Relaxed structures from a DFT study of these cases:
- a single Mo adatom on bare MgO(100)
- a 2-atom Mo cluster on bare MgO(100)
- a 3-atom Mo cluster on bare MgO(100)
- a 4-atom Mo cluster on bare MgO(100)
- a 5-atom Mo cluster on bare MgO(100)
- a 6-atom Mo cluster on bare MgO(100)

They can include metastable forms and reference structures, such as a clean host or a free molecule. Learned potentials proposed many of the starting structures, and made any amorphous part.

A slab (Mg48Mo5O48, net moment 2 μB), relaxed in r2SCAN+rVV10 with the first 32 atoms held:
101
Lattice="11.8655 0 0 0 11.8655 0 0 0 22.7" pbc="T T F"
O 1.465 1.476 2
O 4.431 1.476 2
O 7.398 1.476 2
O 10.364 1.476 2
Mg 2.948 2.96 2.04
Mg 5.915 2.96 2.04
Mg 8.881 2.96 2.04
Mg 11.847 2.96 2.04
O 1.465 4.443 2
O 4.431 4.443 2
O 7.398 4.443 2
O 10.364 4.443 2
Mg 2.948 5.926 2.04
Mg 5.915 5.926 2.04
Mg 8.881 5.926 2.04
Mg 11.847 5.926 2.04
O 1.465 7.409 2
O 4.431 7.409 2
O 7.398 7.409 2
O 10.364 7.409 2
Mg 2.948 8.892 2.04
Mg 5.915 8.892 2.04
Mg 8.881 8.892 2.04
Mg 11.847 8.892 2.04
O 1.465 10.376 2
O 4.431 10.376 2
O 7.398 10.376 2
O 10.364 10.376 2
Mg 2.948 11.859 2.04
Mg 5.915 11.859 2.04
Mg 8.881 11.859 2.04
Mg 11.847 11.859 2.04
Mg 1.46 1.476 4.108
Mg 4.436 1.476 4.108
Mg 7.4 1.476 4.112
Mg 10.361 1.476 4.112
O 2.948 2.957 4.104
O 5.922 2.956 4.106
O 8.881 2.957 4.11
O 11.84 2.956 4.106
Mg 1.461 4.435 4.12
Mg 4.436 4.435 4.12
Mg 7.404 4.434 4.113
Mg 10.357 4.434 4.113
O 5.907 5.934 4.132
O 8.881 5.924 4.115
O 11.854 5.934 4.132
Mg 1.466 7.409 4.133
Mg 4.431 7.409 4.133
Mg 7.4 7.409 4.124
Mg 10.362 7.409 4.124
O 5.907 8.884 4.132
O 8.881 8.894 4.114
O 11.854 8.884 4.132
Mg 1.461 10.383 4.12
Mg 4.436 10.383 4.119
Mg 7.404 10.384 4.113
Mg 10.357 10.384 4.113
O 2.948 11.861 4.104
O 5.922 11.862 4.106
O 8.881 11.862 4.11
O 11.84 11.862 4.106
O 2.948 5.95 4.184
O 2.948 8.868 4.184
Mg 2.948 0.025 6.188
Mg 5.919 0.01 6.195
Mg 8.881 0 6.199
Mg 11.843 0.01 6.196
O 1.464 1.476 6.222
O 4.432 1.476 6.222
O 7.399 1.476 6.227
O 10.363 1.476 6.227
Mg 2.948 2.928 6.188
Mg 5.919 2.943 6.195
Mg 11.843 2.943 6.195
Mg 8.881 2.953 6.199
O 1.438 4.399 6.184
O 4.458 4.399 6.183
O 7.415 4.427 6.221
O 10.347 4.427 6.221
Mg 5.981 5.859 6.213
Mg 8.881 5.926 6.207
Mg 11.781 5.859 6.213
O 7.408 7.409 6.229
O 10.354 7.409 6.229
Mg 8.881 8.893 6.206
Mg 5.981 8.96 6.213
Mg 11.781 8.96 6.213
O 1.438 10.42 6.184
O 4.458 10.42 6.184
O 7.415 10.392 6.221
O 10.347 10.392 6.221
Mg 2.948 5.752 6.315
Mg 2.948 9.067 6.315
O 1.355 7.409 6.392
O 4.542 7.409 6.391
Mo 1.715 7.409 8.423
Mo 4.182 7.409 8.423
Mo 2.948 5.711 9.616
Mo 2.95 9.105 9.62
Mo 2.949 7.407 11.056

A slab (Mg48Mo5O48), relaxed in PBEsol with the first 32 atoms held:
101
Lattice="11.8655 0 0 0 11.8655 0 0 0 22.7" pbc="T T F"
O 1.465 1.476 2
O 4.431 1.476 2
O 7.398 1.476 2
O 10.364 1.476 2
Mg 2.948 2.96 2.04
Mg 5.915 2.96 2.04
Mg 8.881 2.96 2.04
Mg 11.847 2.96 2.04
O 1.465 4.443 2
O 4.431 4.443 2
O 7.398 4.443 2
O 10.364 4.443 2
Mg 2.948 5.926 2.04
Mg 5.915 5.926 2.04
Mg 8.881 5.926 2.04
Mg 11.847 5.926 2.04
O 1.465 7.409 2
O 4.431 7.409 2
O 7.398 7.409 2
O 10.364 7.409 2
Mg 2.948 8.892 2.04
Mg 5.915 8.892 2.04
Mg 8.881 8.892 2.04
Mg 11.847 8.892 2.04
O 1.465 10.376 2
O 4.431 10.376 2
O 7.398 10.376 2
O 10.364 10.376 2
Mg 2.948 11.859 2.04
Mg 5.915 11.859 2.04
Mg 8.881 11.859 2.04
Mg 11.847 11.859 2.04
Mg 1.462 1.476 4.125
Mg 4.421 1.476 4.128
Mg 7.408 1.476 4.144
Mg 10.372 1.476 4.133
O 2.949 2.963 4.12
O 11.855 2.966 4.114
Mg 1.462 4.444 4.124
Mg 4.42 4.449 4.127
Mg 7.405 4.441 4.137
Mg 10.37 4.445 4.137
O 2.946 5.93 4.12
O 5.921 5.92 4.143
O 11.85 5.932 4.121
Mg 1.461 7.409 4.123
Mg 4.421 7.409 4.124
Mg 7.405 7.409 4.147
Mg 10.368 7.409 4.138
O 2.946 8.888 4.12
O 5.921 8.898 4.143
O 11.85 8.886 4.121
Mg 1.462 10.374 4.124
Mg 4.42 10.37 4.127
Mg 7.405 10.377 4.137
Mg 10.37 10.373 4.137
O 2.949 11.856 4.121
O 11.855 11.853 4.114
O 5.926 2.966 4.163
O 8.865 2.967 4.171
O 8.871 5.92 4.152
O 8.871 8.899 4.152
O 5.926 11.852 4.164
O 8.865 11.852 4.172
O 4.392 1.476 6.226
O 10.43 1.476 6.181
Mg 0.005 2.96 6.222
Mg 2.921 2.962 6.224
O 4.399 4.467 6.235
O 10.403 4.471 6.224
Mg 2.929 5.928 6.219
Mg 11.861 5.928 6.223
Mg 5.87 5.968 6.229
Mg 5.87 8.85 6.229
Mg 2.929 8.891 6.219
Mg 11.861 8.89 6.222
O 10.403 10.348 6.224
O 4.399 10.351 6.235
Mg 0.005 11.858 6.222
Mg 2.921 11.856 6.224
O 1.472 1.476 6.251
O 7.379 1.477 6.272
Mg 5.792 2.982 6.259
Mg 9.015 2.973 6.334
O 1.467 4.445 6.254
Mg 8.925 5.956 6.279
O 1.466 7.409 6.257
O 4.409 7.409 6.255
O 7.393 7.409 6.263
O 10.383 7.409 6.265
Mg 8.925 8.863 6.279
O 1.467 10.373 6.254
Mg 5.791 11.836 6.258
Mg 9.015 11.846 6.334
O 7.378 4.5 6.41
O 7.378 10.318 6.41
Mo 7.316 1.476 8.302
Mo 7.239 4.085 8.53
Mo 7.239 10.732 8.529
Mo 8.827 3.045 9.314
Mo 8.827 11.772 9.314

A slab (Mg48Mo5O48), relaxed in rev-vdW-DF2 with the first 32 atoms held:
101
Lattice="11.8655 0 0 0 11.8655 0 0 0 22.7" pbc="T T F"
O 1.465 1.476 2
O 4.431 1.476 2
O 7.398 1.476 2
O 10.364 1.476 2
Mg 2.948 2.96 2.04
Mg 5.915 2.96 2.04
Mg 8.881 2.96 2.04
Mg 11.847 2.96 2.04
O 1.465 4.443 2
O 4.431 4.443 2
O 7.398 4.443 2
O 10.364 4.443 2
Mg 2.948 5.926 2.04
Mg 5.915 5.926 2.04
Mg 8.881 5.926 2.04
Mg 11.847 5.926 2.04
O 1.465 7.409 2
O 4.431 7.409 2
O 7.398 7.409 2
O 10.364 7.409 2
Mg 2.948 8.892 2.04
Mg 5.915 8.892 2.04
Mg 8.881 8.892 2.04
Mg 11.847 8.892 2.04
O 1.465 10.376 2
O 4.431 10.376 2
O 7.398 10.376 2
O 10.364 10.376 2
Mg 2.948 11.859 2.04
Mg 5.915 11.859 2.04
Mg 8.881 11.859 2.04
Mg 11.847 11.859 2.04
Mg 1.463 1.476 4.14
Mg 4.422 1.476 4.145
O 2.949 2.962 4.138
O 11.855 2.965 4.131
Mg 1.462 4.444 4.14
Mg 4.42 4.448 4.143
O 2.946 5.93 4.138
O 11.85 5.931 4.139
Mg 1.461 7.409 4.14
Mg 4.42 7.409 4.138
O 2.946 8.888 4.138
O 11.85 8.887 4.138
Mg 1.462 10.374 4.14
Mg 4.42 10.37 4.142
O 2.949 11.857 4.138
O 11.855 11.854 4.131
Mg 7.408 1.476 4.163
Mg 10.37 1.476 4.151
O 5.926 2.965 4.179
O 8.866 2.966 4.186
Mg 7.405 4.441 4.152
Mg 10.369 4.445 4.153
O 5.92 5.92 4.158
O 8.872 5.92 4.167
Mg 7.404 7.409 4.16
Mg 10.368 7.409 4.153
O 5.92 8.898 4.158
O 8.872 8.898 4.167
Mg 7.405 10.377 4.152
Mg 10.369 10.374 4.153
O 5.926 11.853 4.179
O 8.866 11.852 4.186
O 10.422 1.476 6.214
O 1.472 1.476 6.281
O 4.402 1.476 6.26
O 7.381 1.477 6.317
Mg 0.002 2.959 6.257
Mg 2.924 2.962 6.261
Mg 5.801 2.983 6.289
O 1.467 4.444 6.284
O 4.403 4.465 6.263
O 10.398 4.468 6.254
Mg 2.93 5.927 6.256
Mg 11.859 5.927 6.26
Mg 5.872 5.968 6.259
Mg 8.921 5.955 6.308
O 1.465 7.409 6.286
O 4.41 7.409 6.283
O 7.393 7.409 6.289
O 10.38 7.409 6.294
Mg 2.931 8.891 6.255
Mg 5.872 8.851 6.259
Mg 8.921 8.863 6.308
Mg 11.859 8.891 6.26
O 1.467 10.374 6.284
O 4.403 10.354 6.263
O 10.398 10.35 6.254
Mg 5.801 11.835 6.288
Mg 0.003 11.859 6.257
Mg 2.924 11.857 6.261
Mg 9.006 2.973 6.367
O 7.378 4.496 6.438
O 7.378 10.322 6.438
Mg 9.007 11.845 6.367
Mo 7.317 1.476 8.379
Mo 7.234 4.102 8.606
Mo 7.234 10.715 8.605
Mo 8.842 3.068 9.382
Mo 8.842 11.748 9.382

A slab (Mg48Mo5O48, net moment 2 μB), relaxed in PBEsol with the first 32 atoms held:
101
Lattice="11.8655 0 0 0 11.8655 0 0 0 22.7" pbc="T T F"
O 1.465 1.476 2
O 4.431 1.476 2
O 7.398 1.476 2
O 10.364 1.476 2
Mg 2.948 2.96 2.04
Mg 5.915 2.96 2.04
Mg 8.881 2.96 2.04
Mg 11.847 2.96 2.04
O 1.465 4.443 2
O 4.431 4.443 2
O 7.398 4.443 2
O 10.364 4.443 2
Mg 2.948 5.926 2.04
Mg 5.915 5.926 2.04
Mg 8.881 5.926 2.04
Mg 11.847 5.926 2.04
O 1.465 7.409 2
O 4.431 7.409 2
O 7.398 7.409 2
O 10.364 7.409 2
Mg 2.948 8.892 2.04
Mg 5.915 8.892 2.04
Mg 8.881 8.892 2.04
Mg 11.847 8.892 2.04
O 1.465 10.376 2
O 4.431 10.376 2
O 7.398 10.376 2
O 10.364 10.376 2
Mg 2.948 11.859 2.04
Mg 5.915 11.859 2.04
Mg 8.881 11.859 2.04
Mg 11.847 11.859 2.04
Mg 1.46 1.476 4.123
Mg 4.436 1.476 4.122
Mg 7.4 1.476 4.125
Mg 10.361 1.476 4.125
O 2.948 2.957 4.117
O 5.922 2.956 4.118
O 8.881 2.957 4.123
O 11.84 2.956 4.119
Mg 1.461 4.435 4.135
Mg 4.435 4.435 4.135
Mg 7.404 4.435 4.128
Mg 10.358 4.435 4.128
O 5.906 5.935 4.15
O 8.881 5.924 4.127
O 11.856 5.935 4.15
Mg 1.466 7.409 4.147
Mg 4.431 7.409 4.147
Mg 7.4 7.409 4.14
Mg 10.362 7.409 4.14
O 5.906 8.883 4.149
O 8.881 8.895 4.127
O 11.856 8.883 4.15
Mg 1.461 10.383 4.135
Mg 4.435 10.383 4.135
Mg 7.404 10.384 4.128
Mg 10.358 10.384 4.128
O 2.948 11.861 4.117
O 5.922 11.862 4.119
O 8.881 11.862 4.123
O 11.84 11.862 4.119
O 2.948 5.952 4.205
O 2.948 8.866 4.205
Mg 2.948 0.026 6.214
Mg 5.92 0.011 6.221
Mg 8.881 0.001 6.224
Mg 11.841 0.011 6.221
Mg 2.948 2.927 6.214
Mg 5.92 2.942 6.221
Mg 11.841 2.942 6.221
Mg 8.881 2.952 6.224
O 1.436 4.395 6.211
O 4.46 4.395 6.211
Mg 5.983 5.856 6.246
Mg 8.881 5.926 6.233
Mg 11.779 5.855 6.246
Mg 8.881 8.893 6.233
Mg 5.982 8.963 6.246
Mg 11.779 8.963 6.246
O 1.436 10.424 6.211
O 4.46 10.424 6.211
O 1.463 1.476 6.252
O 4.433 1.476 6.252
O 7.4 1.476 6.258
O 10.362 1.476 6.258
O 7.417 4.424 6.252
O 10.345 4.424 6.252
O 7.408 7.409 6.257
O 10.354 7.409 6.257
O 7.417 10.395 6.252
O 10.345 10.394 6.252
Mg 2.948 5.745 6.351
O 1.349 7.409 6.433
O 4.547 7.409 6.433
Mg 2.948 9.073 6.351
Mo 1.72 7.409 8.43
Mo 4.177 7.409 8.43
Mo 2.948 5.711 9.615
Mo 2.95 9.106 9.617
Mo 2.949 7.408 11.052

A slab (Mg48Mo5O48, net moment 2 μB), relaxed in rev-vdW-DF2 with the first 32 atoms held:
101
Lattice="11.8655 0 0 0 11.8655 0 0 0 22.7" pbc="T T F"
O 1.465 1.476 2
O 4.431 1.476 2
O 7.398 1.476 2
O 10.364 1.476 2
Mg 2.948 2.96 2.04
Mg 5.915 2.96 2.04
Mg 8.881 2.96 2.04
Mg 11.847 2.96 2.04
O 1.465 4.443 2
O 4.431 4.443 2
O 7.398 4.443 2
O 10.364 4.443 2
Mg 2.948 5.926 2.04
Mg 5.915 5.926 2.04
Mg 8.881 5.926 2.04
Mg 11.847 5.926 2.04
O 1.465 7.409 2
O 4.431 7.409 2
O 7.398 7.409 2
O 10.364 7.409 2
Mg 2.948 8.892 2.04
Mg 5.915 8.892 2.04
Mg 8.881 8.892 2.04
Mg 11.847 8.892 2.04
O 1.465 10.376 2
O 4.431 10.376 2
O 7.398 10.376 2
O 10.364 10.376 2
Mg 2.948 11.859 2.04
Mg 5.915 11.859 2.04
Mg 8.881 11.859 2.04
Mg 11.847 11.859 2.04
Mg 1.461 1.476 4.138
Mg 4.436 1.476 4.138
Mg 7.4 1.476 4.142
Mg 10.362 1.476 4.142
O 2.948 2.957 4.133
O 5.921 2.957 4.136
O 8.881 2.957 4.14
O 11.84 2.957 4.136
Mg 7.404 4.435 4.144
Mg 10.358 4.435 4.144
O 8.881 5.924 4.144
O 8.881 8.895 4.144
Mg 7.404 10.383 4.144
Mg 10.358 10.383 4.144
O 2.948 11.861 4.134
O 5.921 11.862 4.136
O 8.881 11.862 4.141
O 11.84 11.862 4.136
Mg 1.461 4.436 4.152
Mg 4.435 4.436 4.152
O 5.907 5.935 4.165
O 11.855 5.935 4.165
O 2.948 5.951 4.221
Mg 1.466 7.409 4.162
Mg 4.43 7.409 4.162
Mg 7.4 7.409 4.155
Mg 10.362 7.409 4.155
O 2.948 8.867 4.221
O 5.907 8.883 4.165
O 11.855 8.883 4.165
Mg 1.461 10.382 4.152
Mg 4.435 10.382 4.152
O 1.439 4.401 6.242
O 4.458 4.401 6.242
O 1.439 10.418 6.243
O 4.458 10.417 6.242
Mg 2.948 0.024 6.25
Mg 5.919 0.01 6.258
Mg 8.881 0.001 6.262
Mg 11.843 0.01 6.258
O 1.464 1.476 6.282
O 4.432 1.476 6.282
O 7.399 1.476 6.287
O 10.363 1.476 6.287
Mg 2.948 2.929 6.25
Mg 5.919 2.943 6.258
Mg 11.843 2.943 6.258
Mg 8.881 2.952 6.262
O 7.416 4.425 6.281
O 10.346 4.425 6.281
Mg 5.981 5.859 6.278
Mg 8.881 5.926 6.27
Mg 11.781 5.859 6.278
O 7.407 7.409 6.287
O 10.355 7.409 6.287
Mg 8.881 8.892 6.27
Mg 5.98 8.96 6.278
Mg 11.781 8.96 6.278
O 7.416 10.393 6.281
O 10.346 10.393 6.281
Mg 2.948 5.754 6.387
Mg 2.948 9.064 6.388
O 1.358 7.409 6.471
O 4.538 7.409 6.47
Mo 1.712 7.409 8.502
Mo 4.184 7.409 8.502
Mo 2.948 5.7 9.699
Mo 2.95 9.117 9.7
Mo 2.949 7.408 11.148

A slab (Mg48Mo6O48), relaxed in r2SCAN+rVV10 with the first 32 atoms held:
102
Lattice="11.8655 0 0 0 11.8655 0 0 0 22.7" pbc="T T F"
O 1.465 1.476 2
O 4.431 1.476 2
O 7.398 1.476 2
O 10.364 1.476 2
Mg 2.948 2.96 2.04
Mg 5.915 2.96 2.04
Mg 8.881 2.96 2.04
Mg 11.847 2.96 2.04
O 1.465 4.443 2
O 4.431 4.443 2
O 7.398 4.443 2
O 10.364 4.443 2
Mg 2.948 5.926 2.04
Mg 5.915 5.926 2.04
Mg 8.881 5.926 2.04
Mg 11.847 5.926 2.04
O 1.465 7.409 2
O 4.431 7.409 2
O 7.398 7.409 2
O 10.364 7.409 2
Mg 2.948 8.892 2.04
Mg 5.915 8.892 2.04
Mg 8.881 8.892 2.04
Mg 11.847 8.892 2.04
O 1.465 10.376 2
O 4.431 10.376 2
O 7.398 10.376 2
O 10.364 10.376 2
Mg 2.948 11.859 2.04
Mg 5.915 11.859 2.04
Mg 8.881 11.859 2.04
Mg 11.847 11.859 2.04
Mg 1.463 1.473 4.121
Mg 4.428 1.474 4.123
Mg 7.392 1.465 4.109
Mg 10.362 1.466 4.12
O 2.95 2.973 4.141
O 5.905 2.962 4.126
O 8.873 2.954 4.116
O 11.844 2.97 4.134
Mg 1.479 4.432 4.121
Mg 4.433 4.438 4.127
Mg 7.388 4.442 4.132
Mg 10.346 4.419 4.113
O 5.911 5.912 4.134
O 8.895 5.923 4.146
O 11.841 5.936 4.129
Mg 1.482 7.439 4.109
Mg 4.449 7.417 4.11
Mg 7.395 7.404 4.131
Mg 10.35 7.42 4.115
O 2.951 8.902 4.107
O 5.93 8.899 4.102
O 8.889 8.881 4.129
O 11.839 8.88 4.141
Mg 1.466 10.384 4.123
Mg 4.439 10.386 4.107
Mg 7.397 10.376 4.113
Mg 10.364 10.377 4.122
O 2.95 11.863 4.109
O 5.918 11.859 4.108
O 8.877 11.852 4.11
O 11.843 11.855 4.112
O 2.948 5.926 4.151
Mg 11.837 5.922 6.111
O 10.344 1.449 6.212
O 1.456 1.456 6.203
O 4.439 1.459 6.214
O 7.391 1.456 6.223
Mg 5.931 2.917 6.214
Mg 8.838 2.905 6.196
O 7.38 4.423 6.228
O 1.466 4.463 6.225
O 4.474 7.447 6.15
O 7.403 7.417 6.24
O 1.504 7.513 6.232
Mg 5.924 8.903 6.198
Mg 8.852 8.917 6.217
Mg 3.015 8.96 6.197
O 1.478 10.401 6.215
O 4.45 10.393 6.213
O 7.396 10.376 6.228
O 10.35 10.379 6.226
Mg 8.877 11.848 6.203
Mg 2.951 11.861 6.209
Mg 5.913 11.852 6.202
Mg 11.846 11.858 6.211
Mg 2.925 2.885 6.272
Mg 11.838 2.875 6.266
O 10.311 4.377 6.261
Mg 8.817 5.905 6.277
Mg 3.034 5.996 6.26
Mg 5.933 5.955 6.275
O 10.334 7.409 6.347
Mg 11.839 8.98 6.276
O 4.45 4.406 6.358
Mo 1.232 4.903 8.398
Mo 1.372 7.222 8.36
Mo 10.763 4.587 8.458
Mo 10.942 6.776 8.543
Mo 3.958 4.392 8.607
Mo 3.615 6.296 9.332

A slab (Mg48Mo6O48), relaxed in r2SCAN+rVV10 with the first 32 atoms held:
102
Lattice="11.8655 0 0 0 11.8655 0 0 0 22.7" pbc="T T F"
O 1.465 1.476 2
O 4.431 1.476 2
O 7.398 1.476 2
O 10.364 1.476 2
Mg 2.948 2.96 2.04
Mg 5.915 2.96 2.04
Mg 8.881 2.96 2.04
Mg 11.847 2.96 2.04
O 1.465 4.443 2
O 4.431 4.443 2
O 7.398 4.443 2
O 10.364 4.443 2
Mg 2.948 5.926 2.04
Mg 5.915 5.926 2.04
Mg 8.881 5.926 2.04
Mg 11.847 5.926 2.04
O 1.465 7.409 2
O 4.431 7.409 2
O 7.398 7.409 2
O 10.364 7.409 2
Mg 2.948 8.892 2.04
Mg 5.915 8.892 2.04
Mg 8.881 8.892 2.04
Mg 11.847 8.892 2.04
O 1.465 10.376 2
O 4.431 10.376 2
O 7.398 10.376 2
O 10.364 10.376 2
Mg 2.948 11.859 2.04
Mg 5.915 11.859 2.04
Mg 8.881 11.859 2.04
Mg 11.847 11.859 2.04
O 8.874 0 4.132
Mg 1.464 1.474 4.117
Mg 4.433 1.472 4.129
Mg 7.396 1.478 4.149
Mg 10.364 1.476 4.124
O 2.952 2.951 4.12
O 11.852 2.958 4.11
Mg 4.425 4.449 4.114
Mg 7.402 4.441 4.129
Mg 10.37 4.442 4.117
Mg 1.46 4.451 4.108
O 2.942 5.932 4.104
O 5.924 5.922 4.12
O 8.879 5.922 4.123
O 11.849 5.932 4.106
Mg 1.464 7.41 4.111
Mg 4.423 7.414 4.108
Mg 7.4 7.41 4.117
Mg 10.372 7.415 4.109
O 2.942 8.891 4.106
O 5.916 8.887 4.11
O 8.885 8.888 4.113
O 11.848 8.892 4.11
Mg 1.459 10.367 4.109
Mg 4.433 10.37 4.117
Mg 7.398 10.376 4.124
Mg 10.368 10.371 4.116
O 2.952 11.861 4.123
O 11.851 11.854 4.113
O 5.912 0.01 4.161
O 5.922 2.953 4.183
O 8.864 2.962 4.161
O 1.47 1.474 6.238
O 10.392 1.46 6.202
Mg 2.895 3.017 6.197
Mg 11.859 2.96 6.2
O 1.455 4.454 6.218
O 4.396 4.478 6.163
O 10.401 4.461 6.191
Mg 2.937 5.937 6.198
Mg 11.86 5.931 6.196
Mg 5.857 5.979 6.197
Mg 8.945 5.972 6.189
O 1.465 7.409 6.227
O 4.42 7.419 6.218
O 7.4 7.404 6.238
O 10.378 7.42 6.221
Mg 2.943 8.88 6.196
Mg 5.915 8.881 6.2
Mg 8.885 8.889 6.205
Mg 11.85 8.889 6.199
O 4.413 10.339 6.191
O 7.414 10.348 6.202
O 1.454 10.362 6.221
O 10.378 10.361 6.226
Mg 2.903 11.795 6.189
Mg 8.935 11.804 6.223
Mg 11.851 11.855 6.205
O 4.37 1.468 6.318
O 7.415 1.46 6.335
Mg 5.835 3.039 6.313
Mg 8.992 2.975 6.306
O 7.407 4.505 6.318
Mg 5.899 11.747 6.306
Mo 4.276 1.414 8.518
Mo 7.336 1.538 8.47
Mo 7.462 4.597 8.518
Mo 5.623 0.054 9.504
Mo 5.842 3.033 9.483
Mo 8.821 3.247 9.504

A slab (Mg48Mo6O48), relaxed in r2SCAN+rVV10 with the first 32 atoms held:
102
Lattice="11.8655 0 0 0 11.8655 0 0 0 22.7" pbc="T T F"
O 1.465 1.476 2
O 4.431 1.476 2
O 7.398 1.476 2
O 10.364 1.476 2
Mg 2.948 2.96 2.04
Mg 5.915 2.96 2.04
Mg 8.881 2.96 2.04
Mg 11.847 2.96 2.04
O 1.465 4.443 2
O 4.431 4.443 2
O 7.398 4.443 2
O 10.364 4.443 2
Mg 2.948 5.926 2.04
Mg 5.915 5.926 2.04
Mg 8.881 5.926 2.04
Mg 11.847 5.926 2.04
O 1.465 7.409 2
O 4.431 7.409 2
O 7.398 7.409 2
O 10.364 7.409 2
Mg 2.948 8.892 2.04
Mg 5.915 8.892 2.04
Mg 8.881 8.892 2.04
Mg 11.847 8.892 2.04
O 1.465 10.376 2
O 4.431 10.376 2
O 7.398 10.376 2
O 10.364 10.376 2
Mg 2.948 11.859 2.04
Mg 5.915 11.859 2.04
Mg 8.881 11.859 2.04
Mg 11.847 11.859 2.04
O 2.944 0 4.106
O 11.851 0 4.106
Mg 1.465 1.479 4.111
Mg 4.425 1.482 4.112
Mg 7.398 1.478 4.12
Mg 10.37 1.481 4.112
O 2.946 2.96 4.111
O 5.912 2.96 4.111
O 8.884 2.96 4.111
O 11.85 2.96 4.111
Mg 1.465 4.44 4.111
Mg 4.425 4.438 4.112
Mg 7.398 4.441 4.12
Mg 10.371 4.438 4.112
O 2.944 5.919 4.106
O 5.921 5.932 4.129
O 8.875 5.932 4.129
O 11.851 5.919 4.106
Mg 1.465 7.405 4.108
Mg 4.425 7.404 4.118
Mg 7.398 7.409 4.138
Mg 10.371 7.403 4.118
O 2.945 8.892 4.104
O 11.85 8.892 4.104
Mg 1.465 10.38 4.108
Mg 4.425 10.381 4.117
Mg 7.398 10.376 4.137
Mg 10.371 10.381 4.118
O 5.921 11.853 4.129
O 8.875 11.853 4.129
O 5.934 8.893 4.175
O 8.861 8.892 4.175
Mg 5.862 0.055 6.211
Mg 8.933 0.054 6.211
O 1.465 1.478 6.229
O 4.418 1.492 6.223
O 7.398 1.492 6.221
O 10.377 1.492 6.223
Mg 2.943 2.96 6.194
Mg 5.916 2.96 6.196
Mg 8.88 2.959 6.196
Mg 11.853 2.959 6.194
O 1.465 4.441 6.229
O 4.418 4.428 6.223
O 7.398 4.427 6.221
O 10.377 4.427 6.224
Mg 2.935 5.922 6.192
Mg 5.863 5.865 6.211
Mg 8.932 5.864 6.211
Mg 11.861 5.922 6.192
O 1.465 7.409 6.224
O 4.389 7.385 6.189
O 10.407 7.384 6.189
Mg 0.011 8.892 6.184
Mg 2.919 8.893 6.183
O 1.465 10.376 6.224
O 4.388 10.401 6.189
O 10.406 10.4 6.189
Mg 2.934 11.863 6.192
Mg 11.861 11.863 6.192
Mg 5.747 8.893 6.291
Mg 9.048 8.891 6.291
O 7.398 7.297 6.358
O 7.397 10.488 6.357
Mo 7.397 7.799 8.407
Mo 7.398 9.986 8.406
Mo 5.712 8.896 10.184
Mo 9.082 8.89 10.185
Mo 7.396 7.513 10.927
Mo 7.399 10.275 10.924

A slab (Mg48Mo6O48), relaxed in r2SCAN+rVV10 with the first 32 atoms held:
102
Lattice="11.8655 0 0 0 11.8655 0 0 0 22.7" pbc="T T F"
O 1.465 1.476 2
O 4.431 1.476 2
O 7.398 1.476 2
O 10.364 1.476 2
Mg 2.948 2.96 2.04
Mg 5.915 2.96 2.04
Mg 8.881 2.96 2.04
Mg 11.847 2.96 2.04
O 1.465 4.443 2
O 4.431 4.443 2
O 7.398 4.443 2
O 10.364 4.443 2
Mg 2.948 5.926 2.04
Mg 5.915 5.926 2.04
Mg 8.881 5.926 2.04
Mg 11.847 5.926 2.04
O 1.465 7.409 2
O 4.431 7.409 2
O 7.398 7.409 2
O 10.364 7.409 2
Mg 2.948 8.892 2.04
Mg 5.915 8.892 2.04
Mg 8.881 8.892 2.04
Mg 11.847 8.892 2.04
O 1.465 10.376 2
O 4.431 10.376 2
O 7.398 10.376 2
O 10.364 10.376 2
Mg 2.948 11.859 2.04
Mg 5.915 11.859 2.04
Mg 8.881 11.859 2.04
Mg 11.847 11.859 2.04
O 11.863 0.008 4.097
Mg 1.47 1.48 4.112
Mg 4.429 1.475 4.117
Mg 7.399 1.478 4.122
Mg 10.373 1.487 4.112
O 5.91 2.949 4.111
O 2.945 2.956 4.112
O 8.883 2.96 4.113
O 11.852 2.966 4.111
Mg 1.464 4.442 4.119
Mg 4.417 4.429 4.104
Mg 7.396 4.433 4.122
Mg 10.367 4.441 4.127
O 2.938 5.921 4.112
O 5.902 5.913 4.103
O 11.834 5.94 4.137
Mg 1.464 7.41 4.125
Mg 4.424 7.41 4.125
Mg 7.38 7.391 4.135
Mg 10.369 7.405 4.116
O 2.948 8.895 4.115
O 11.84 8.882 4.124
Mg 1.474 10.383 4.115
Mg 4.433 10.373 4.132
Mg 7.388 10.384 4.114
Mg 10.388 10.399 4.099
O 5.925 11.848 4.134
O 2.955 11.861 4.114
O 8.872 11.854 4.119
O 8.89 5.943 4.156
O 5.934 8.899 4.162
O 8.87 8.884 4.158
O 10.414 10.428 6.125
Mg 0 0.011 6.192
Mg 5.89 0.029 6.221
Mg 8.943 0.051 6.21
O 1.471 1.481 6.228
O 4.429 1.478 6.232
O 7.404 1.474 6.229
O 10.38 1.497 6.218
Mg 5.913 2.945 6.204
Mg 2.944 2.955 6.201
Mg 8.88 2.95 6.211
Mg 11.853 2.96 6.202
O 1.466 4.441 6.234
O 4.408 4.419 6.215
O 7.377 4.402 6.209
O 10.382 4.431 6.217
Mg 5.832 5.846 6.164
Mg 0.013 5.906 6.231
Mg 2.933 5.923 6.203
O 7.289 7.282 6.227
O 1.461 7.414 6.231
O 4.392 7.389 6.211
Mg 0.03 8.947 6.227
Mg 2.94 8.89 6.207
Mg 8.955 8.995 6.173
O 1.484 10.389 6.225
O 4.426 10.386 6.23
Mg 2.949 11.862 6.204
Mg 8.89 5.816 6.288
Mg 5.824 8.883 6.325
O 10.414 7.439 6.422
O 7.422 10.447 6.401
Mo 7.544 7.42 8.329
Mo 9.671 7.887 8.524
Mo 7.799 9.911 8.589
Mo 6.715 8.782 10.312
Mo 9.393 9.521 10.391
Mo 8.487 7.56 11.021
